Relaxed structures: Pnma SrNbO3(010) on Fm-3m Co(100)

1 cell of SrNbO3(010) on 5 of Co(100), with [001] along [01-3]; the film is strained by −2.4% and −2.6% in the plane and +2.1% along its normal. The learned potential PET-MAD placed the film on the substrate, for up to three pairs of terminations. DFT then relaxed up to 6 Å on each side of the interface, with the rest of the substrate held and the rest of the film rigid, and the same atoms of each slab alone.

The strained slab of Pnma SrNbO3(010) alone (6 Nb, 18 O and 6 Sr atoms), relaxed in r2SCAN+rVV10:
30
Lattice="2.4765 4.953 0 -4.953 2.4765 0 0 0 24" pbc="T T F"
O 0.689 1.837 6.943
O -1.792 3.065 6.946
O 1.916 4.322 6.866
O -0.567 5.546 6.873
Nb -3.657 2.449 6.956
Nb 0.065 3.699 6.956
Sr -1.181 1.22 8.788
Sr -2.42 4.933 8.788
O -3.674 2.392 8.918
O 0.105 3.741 8.918
O 0.347 1.713 10.894
O -1.901 3.412 10.886
Nb -3.639 2.45 10.959
Nb 0.07 3.681 10.959
O -0.209 5.655 10.999
O -2.912 6.444 11.007
Sr -1.116 1.176 12.972
O -3.608 2.537 13.016
O 0.007 3.61 13.016
Sr -2.357 4.899 12.973
O -0.17 5.672 14.987
O -2.902 6.403 14.983
O 0.306 1.703 15.133
Nb -3.646 2.453 15.081
O -1.918 3.452 15.141
Nb 0.065 3.687 15.081
Sr -1.237 1.214 17.05
O -3.678 2.325 17.119
O 0.146 3.77 17.118
Sr -2.448 4.987 17.052

The interface (35 Co, 6 Nb, 18 O and 6 Sr atoms), relaxed in r2SCAN+rVV10:
65
Lattice="2.4765 4.953 0 -4.953 2.4765 0 0 0 38.4" pbc="T T F"
Co 0 0 7.351
Co -2.477 2.477 7.351
Co 0 2.477 7.351
Co -2.477 4.953 7.351
Co 0 4.953 7.351
Co -1.238 1.238 9.102
Co -3.715 3.715 9.102
Co -1.238 3.715 9.102
Co 1.238 3.715 9.102
Co -1.238 6.191 9.102
Co 0 0 10.854
Co -2.477 2.477 10.854
Co 0 2.477 10.854
Co -2.477 4.953 10.854
Co 0 4.953 10.854
Co -1.238 1.238 12.605
Co -3.715 3.715 12.605
Co -1.238 3.715 12.605
Co 1.238 3.715 12.605
Co -1.238 6.191 12.605
Co -2.482 2.477 14.345
Co 0.002 2.48 14.343
Co -2.479 4.949 14.34
Co 0.002 4.947 14.345
Co -2.475 7.427 14.345
Co -1.233 1.237 16.066
Co -3.713 3.723 16.11
Co -1.244 3.717 16.093
Co 1.241 3.698 16.109
Co -1.254 6.183 16.084
Co -2.483 2.44 17.753
Co -0.033 2.472 17.822
Co 0.014 4.976 17.754
Co 2.463 4.956 17.783
Co -2.454 4.942 17.893
Sr -3.334 2.898 20.647
Sr 0.397 4.071 20.659
O -0.641 1.746 20.963
O -2.174 5.155 20.953
Nb -0.816 1.612 22.841
O 1.923 4.588 22.833
Nb -2.065 5.315 22.837
O -0.319 6.289 22.78
O -1.111 3.577 23.026
O -3.808 4.377 23.087
O -0.898 1.512 24.945
Sr -3.236 2.803 24.942
Sr 0.477 4.037 24.939
O -1.995 5.423 24.944
O -1.071 3.572 26.948
O -3.786 4.335 26.941
Nb -0.811 1.59 26.996
Nb -2.043 5.314 26.997
O 1.921 4.569 27.055
O -0.313 6.299 27.064
O -0.784 1.643 29.038
O -2.078 5.26 29.039
Sr 0.408 4.086 29.149
Sr -3.31 2.845 29.15
Nb -0.823 1.614 31.013
O 2.29 4.709 31.01
Nb -2.067 5.318 31.013
O -0.2 5.923 31.012
O 1.025 2.247 31.073
O -1.465 3.457 31.067

The strained slab of Pnma SrNbO3(010) alone (6 Nb, 18 O and 6 Sr atoms), relaxed in r2SCAN+rVV10:
30
Lattice="2.4765 4.953 0 -4.953 2.4765 0 0 0 24" pbc="T T F"
O -0.732 1.666 6.896
Sr -3.312 2.892 6.912
Sr 0.369 4.053 6.912
O -2.07 5.203 6.896
Nb -0.813 1.591 8.906
O 1.9 4.56 8.872
Nb -2.049 5.311 8.906
O -0.32 6.312 8.866
O -1.051 3.577 8.983
O -3.78 4.31 8.988
O -0.855 1.531 10.987
Sr -3.25 2.813 11.011
Sr 0.464 4.047 11.01
O -2.016 5.378 10.987
Nb -0.811 1.587 13.043
O -1.071 3.569 12.995
O -3.787 4.332 12.988
Nb -2.043 5.312 13.043
O 1.921 4.566 13.102
O -0.314 6.296 13.11
O -0.784 1.64 15.085
O -2.078 5.257 15.086
Sr -3.31 2.842 15.197
Sr 0.408 4.083 15.196
Nb -0.823 1.611 17.06
O 1.025 2.244 17.12
O -1.465 3.454 17.114
O 2.29 4.706 17.057
Nb -2.067 5.315 17.06
O -0.2 5.92 17.059
